Relaxed crystal structures

HgFe2O4 (Fd-3m), relaxed in r2SCAN+U:
{"group": "Fd-3m", "origin": 2, "cell": {"a": 8.809}, "sites": [["Hg", "8a", 0.125, 0.125, 0.125], ["Fe", "16d", 0.5, 0.5, 0.5], ["O", "32e", 0.2695, 0.2695, 0.2695]]}

CdFe2O4 (Fd-3m), relaxed in r2SCAN+U:
{"group": "Fd-3m", "origin": 2, "cell": {"a": 8.733}, "sites": [["Cd", "8a", 0.125, 0.125, 0.125], ["Fe", "16d", 0.5, 0.5, 0.5], ["O", "32e", 0.2673, 0.2673, 0.2673]]}
